Relaxed surfaces of Sm2ScBa3Li3O9 (C2221)

Miller indices refer to the conventional cell with roughly a = 10.4 Å, b = 11.5 Å, c = 8.7 Å. A slab's termination, or an adsorbate's site, needn't be the most stable one. Unless it was free, the lattice is the bulk crystal's, which may come from another functional.

A (110) slab (12 Ba, 12 Li, 36 O, 4 Sc and 8 Sm atoms), relaxed in r2SCAN+rVV10:
72
Lattice="7.7695 0 0 0 8.6461 0 0 0 30.7476" pbc="T T F"
Li 3.992 6.652 8.001
Ba 0.709 6.353 8.389
O 3.169 5.098 8.628
O 5.83 6.59 8.586
O 3.428 8.226 8.73
Sm 5.253 4.333 9.005
Li 6.945 2.138 9.142
O 7.582 3.894 9.134
O 7.538 0.402 9.188
Ba 2.291 1.756 9.194
Sc 5.401 8.598 9.198
O 5.018 2.039 9.293
Li 6.294 6.472 10.499
O 0.466 6.477 11.011
Ba 3.174 6.516 10.957
O 5.506 4.863 11.141
O 5.491 8.072 11.125
Sm 0.092 4.231 11.445
Sm 7.74 0.066 11.513
O 2.224 0.648 11.773
O 2.287 3.813 12.011
O 7.288 2.176 12.141
Ba 4.54 2.306 12.059
Li 1.521 2.21 12.605
Li 0.912 6.434 13.065
Ba 5.529 6.397 13.56
O 2.805 6.395 13.693
O 0.16 8.026 13.733
O 0.237 4.856 13.767
Sm 2.403 0.005 14.085
Sc 2.314 4.338 14.108
O 4.454 3.818 14.393
O 4.619 0.557 14.539
O 1.925 2.25 14.52
Ba 6.888 2.146 14.703
Li 3.81 2.176 15.106
Li 3.208 6.499 15.641
Ba 0.13 6.469 16.044
O 2.399 4.88 16.208
O 5.093 6.573 16.228
O 2.564 8.141 16.355
Sc 4.705 0.015 16.64
Sm 4.615 4.328 16.662
O 6.781 0.533 16.981
O 6.859 3.703 17.014
O 4.213 2.072 17.054
Ba 1.489 2.073 17.187
Li 6.107 2.111 17.682
Li 5.497 6.533 18.143
O 7.5 6.499 18.607
Ba 2.478 6.629 18.689
O 4.731 8.136 18.736
O 4.794 4.971 18.975
Sm 7.048 4.389 19.234
Sm 6.927 8.554 19.303
O 1.512 0.54 19.606
O 1.528 3.749 19.623
O 6.553 2.154 19.737
Ba 3.844 2.193 19.79
Li 0.724 2.148 20.249
Sc 1.617 4.274 21.55
O 2.001 6.362 21.455
O 7.25 4.725 21.56
Ba 4.727 6.079 21.554
Li 0.074 6.461 21.606
O 7.206 8.217 21.613
Sm 1.766 0.01 21.742
O 3.591 3.903 22.018
O 3.849 0.775 22.119
O 1.188 2.266 22.162
Ba 6.309 2.03 22.359
Li 3.026 2.329 22.747

A (011) slab (18 Ba, 18 Li, 54 O, 6 Sc and 12 Sm atoms), relaxed in r2SCAN+rVV10:
108
Lattice="10.4432 0 0 0 14.3929 0 0 0 26.6575" pbc="T T F"
Li 3.462 0.49 7.619
Li 7.156 1.139 7.792
Li 10.304 1.188 7.821
O 5.163 0.196 8.433
O 1.763 0.255 8.453
O 8.732 0.359 8.606
O 7.139 2.828 8.714
O 10.287 2.912 8.807
O 3.462 3.353 8.903
O 8.51 10.618 9.533
O 1.753 10.731 9.518
Sm 5.224 2.146 9.633
O 5.374 10.635 9.587
Sm 1.752 2.151 9.691
Ba 6.963 13.075 9.725
Sc 8.683 2.12 9.772
Sm 3.531 9.273 9.814
Sm 10.383 9.261 9.761
Ba 0.006 13.234 9.847
O 1.721 7.69 9.928
O 8.564 7.772 10.039
Sc 6.95 9.294 10.003
Ba 3.478 13.109 10.011
Ba 0.002 5.511 10.12
Ba 6.973 5.709 10.113
O 5.365 7.786 10.054
Ba 3.472 5.595 10.156
O 3.481 1.225 11.188
O 6.998 1.202 11.155
O 10.441 1.185 11.21
O 8.713 3.78 11.199
O 5.287 3.905 11.199
O 1.694 3.921 11.35
Li 8.677 10.843 11.337
Li 5.199 10.842 11.404
Li 1.778 10.851 11.36
Li 0.024 2.964 11.813
Li 3.424 3.016 11.794
Li 6.981 2.976 11.75
O 6.955 9.931 11.937
O 10.435 9.964 11.885
O 3.486 10.052 11.951
O 8.699 12.616 12.034
O 1.885 12.601 12.139
O 5.081 12.605 12.133
O 0.109 6.027 12.898
O 3.351 6.03 12.943
O 6.971 6.122 12.923
Ba 5.216 0.85 13.204
Ba 8.694 0.88 13.217
Ba 1.748 0.934 13.317
Sc 1.719 4.6 13.329
Sm 5.195 4.6 13.329
Sm 8.73 4.6 13.329
Ba 1.748 8.265 13.34
Sm 0.037 11.796 13.329
Sc 3.467 11.796 13.329
Sm 6.934 11.796 13.329
Ba 8.694 8.319 13.441
Ba 5.216 8.349 13.453
O 6.971 3.077 13.734
O 3.351 3.169 13.715
O 0.109 3.172 13.76
O 1.885 10.991 14.518
O 5.081 10.987 14.525
O 8.699 10.976 14.624
O 3.486 13.54 14.707
O 6.955 13.66 14.72
Li 0.024 6.235 14.844
O 10.435 13.628 14.773
Li 3.424 6.183 14.864
Li 6.981 6.223 14.907
O 1.694 5.278 15.308
Li 1.778 12.741 15.297
Li 8.677 12.749 15.321
Li 5.199 12.75 15.254
O 10.441 8.014 15.448
O 5.287 5.294 15.459
O 8.713 5.419 15.459
O 3.481 7.974 15.469
O 6.998 7.997 15.503
Ba 6.973 3.49 16.544
Ba 3.472 3.604 16.501
Ba 0.002 3.688 16.537
O 5.365 1.413 16.603
O 8.564 1.427 16.618
Ba 3.478 10.483 16.647
O 1.721 1.509 16.73
Sc 6.95 14.298 16.655
Ba 0.006 10.358 16.811
Sm 3.531 14.319 16.843
Sc 8.683 7.079 16.885
Ba 6.963 10.517 16.933
Sm 10.383 14.331 16.897
Sm 1.752 7.048 16.966
Sm 5.224 7.053 17.025
O 1.753 12.861 17.139
O 5.374 12.957 17.07
O 8.51 12.974 17.125
O 3.462 5.846 17.755
O 10.287 6.287 17.851
O 7.139 6.371 17.943
O 8.732 8.84 18.052
O 1.763 8.944 18.205
O 5.163 9.003 18.224
Li 10.304 8.011 18.836
Li 7.156 8.06 18.866
Li 3.462 8.709 19.038

A (010) slab (12 Ba, 12 Li, 36 O, 4 Sc and 8 Sm atoms), relaxed in r2SCAN+rVV10:
72
Lattice="8.6461 0 0 0 10.4432 0 0 0 27.4775" pbc="T T F"
Ba 2.021 3.285 8.192
Ba 2.302 7.158 8.192
Ba 6.485 5.222 8.587
O 3.597 1.913 9.446
O 0.548 5.193 9.359
O 3.775 5.251 9.359
O 0.726 8.53 9.446
O 0.543 2.041 9.572
O 3.78 8.402 9.572
O 6.578 3.649 10.418
O 6.391 6.794 10.418
O 6.485 0 10.456
Li 2.162 5.222 10.523
Sm 0.02 0.001 10.553
Sm 4.303 -0.001 10.553
Li 2.104 1.766 10.582
Li 2.219 8.677 10.582
Sm 4.317 3.519 10.97
Sc 8.622 3.458 11.05
Sm 0.006 6.924 10.97
Sc 4.347 6.985 11.05
Li 6.525 1.783 11.13
Li 6.444 8.66 11.13
O 2.162 0 11.508
O 2.054 3.544 11.518
Li 6.485 5.222 11.486
O 2.269 6.899 11.518
O 4.874 1.726 12.21
O 8.126 1.876 12.213
O 4.843 8.567 12.213
O 8.095 8.717 12.21
O 8.145 5.106 12.34
O 4.824 5.337 12.34
Ba 6.485 0 13.639
Ba 2.193 1.746 13.57
Ba 2.13 8.697 13.57
Ba 2.162 5.222 13.839
Ba 6.516 3.475 13.907
Ba 6.454 6.968 13.907
O 3.822 0.116 15.138
O 0.501 10.327 15.138
O 3.803 3.346 15.264
O 0.551 3.496 15.268
O 3.772 6.947 15.268
O 0.52 7.098 15.264
Li 2.162 0 15.991
O 6.377 1.677 15.96
O 6.485 5.222 15.97
O 6.592 8.766 15.96
Li 2.202 3.438 16.348
Li 2.121 7.005 16.348
Sc 4.299 1.764 16.428
Sc 0.024 8.68 16.428
Sm 8.64 1.702 16.507
Sm 4.329 8.741 16.507
Li 6.427 3.455 16.895
Sm 4.343 5.221 16.925
Sm 8.626 5.222 16.925
Li 6.542 6.988 16.895
Li 6.485 0 16.955
O 2.162 5.222 17.021
O 2.255 1.572 17.06
O 2.068 8.871 17.06
O 4.866 3.18 17.906
O 8.103 7.263 17.906
O 7.92 3.309 18.032
O 5.049 7.134 18.032
O 4.871 0.029 18.119
O 8.098 10.414 18.119
Ba 2.162 0 18.891
Ba 6.344 1.937 19.286
Ba 6.625 8.506 19.286

A (110) slab (18 Ba, 18 Li, 54 O, 6 Sc and 12 Sm atoms), relaxed in r2SCAN+rVV10 with the first 44 atoms held:
108
Lattice="7.7695 0 0 0 8.6461 0 0 0 38.4808" pbc="T T F"
O 4.6 0.54 14.543
O 1.899 2.249 14.519
Ba 6.882 2.077 14.682
Li 3.795 2.162 15.115
Li 3.224 6.485 15.633
Ba 0.137 6.4 16.065
O 2.418 4.863 16.205
O 5.12 6.572 16.228
O 2.576 8.106 16.379
Sm 4.652 4.323 16.633
Sc 4.674 0 16.657
O 6.757 0.547 16.936
O 6.893 3.706 16.994
O 4.204 2.074 17.059
Ba 1.495 2.162 17.202
Li 6.073 2.128 17.66
Li 5.537 6.518 18.147
Ba 2.495 6.569 18.664
O 7.546 6.485 18.762
O 4.751 8.099 18.758
O 4.794 4.94 18.898
Sm 6.99 0 19.209
Sm 7.047 4.323 19.272
O 1.473 0.617 19.583
O 6.491 2.162 19.719
O 1.517 3.776 19.723
Ba 3.773 2.246 19.817
Li 0.731 2.195 20.334
Li 0.194 6.451 20.821
Ba 4.773 6.485 21.278
O 2.063 6.397 21.421
O 7.28 4.87 21.544
O 7.144 8.029 21.487
Sm 1.615 0 21.847
Sc 1.593 4.323 21.824
O 3.691 3.783 22.101
O 3.849 0.54 22.276
O 1.148 2.249 22.252
Ba 6.131 2.077 22.415
Li 3.044 2.162 22.848
Li 2.472 6.485 23.366
Ba 7.155 6.4 23.799
O 1.667 4.863 23.938
O 4.369 6.572 23.961
Li 3.987 6.65 8.001
Ba 0.71 6.336 8.386
O 3.165 5.094 8.626
O 5.827 6.586 8.584
O 3.424 8.224 8.734
Sm 5.25 4.331 9.004
O 7.581 3.89 9.141
O 7.535 0.4 9.19
Ba 2.287 1.757 9.195
Li 6.94 2.136 9.166
Sc 5.398 8.595 9.198
O 5.012 2.036 9.294
Li 6.29 6.466 10.495
O 0.465 6.468 11.009
Ba 3.172 6.511 10.961
O 5.5 4.862 11.139
O 5.492 8.066 11.126
Sm 7.747 0.054 11.505
Sm 0.078 4.23 11.455
O 2.223 0.632 11.789
O 2.277 3.804 12.007
O 7.286 2.162 12.126
Ba 4.531 2.297 12.059
Li 1.514 2.201 12.601
Li 0.911 6.431 13.069
Ba 5.531 6.431 13.555
O 2.8 6.394 13.698
O 0.141 8.015 13.741
O 0.236 4.862 13.772
Sc 2.32 4.325 14.096
Sm 2.381 8.644 14.109
O 4.437 3.796 14.364
O 1.83 8.119 24.116
Sc 3.947 0.002 24.385
Sm 3.886 4.321 24.372
O 6.031 0.539 24.708
O 6.127 3.692 24.739
O 3.467 2.071 24.783
Ba 0.736 2.108 24.926
Li 5.357 2.108 25.411
Li 4.753 6.524 25.88
O 6.751 6.485 26.355
Ba 1.736 6.62 26.422
O 3.99 8.127 26.473
O 4.044 4.955 26.692
Sm 6.29 4.377 26.976
Sm 6.19 8.553 27.025
O 0.767 0.539 27.342
O 0.776 3.743 27.355
O 5.802 2.145 27.472
Ba 3.095 2.188 27.52
Li 7.747 2.143 27.986
O 1.256 6.359 29.187
Sc 0.87 4.272 29.282
O 6.502 4.723 29.291
Ba 3.98 6.08 29.286
Li 7.097 6.459 29.315
O 6.456 8.213 29.34
Sm 1.017 0.008 29.477
O 2.843 3.9 29.746
O 3.102 0.771 29.855
O 0.441 2.263 29.897
Ba 5.557 2.013 30.095
Li 2.28 2.327 30.48
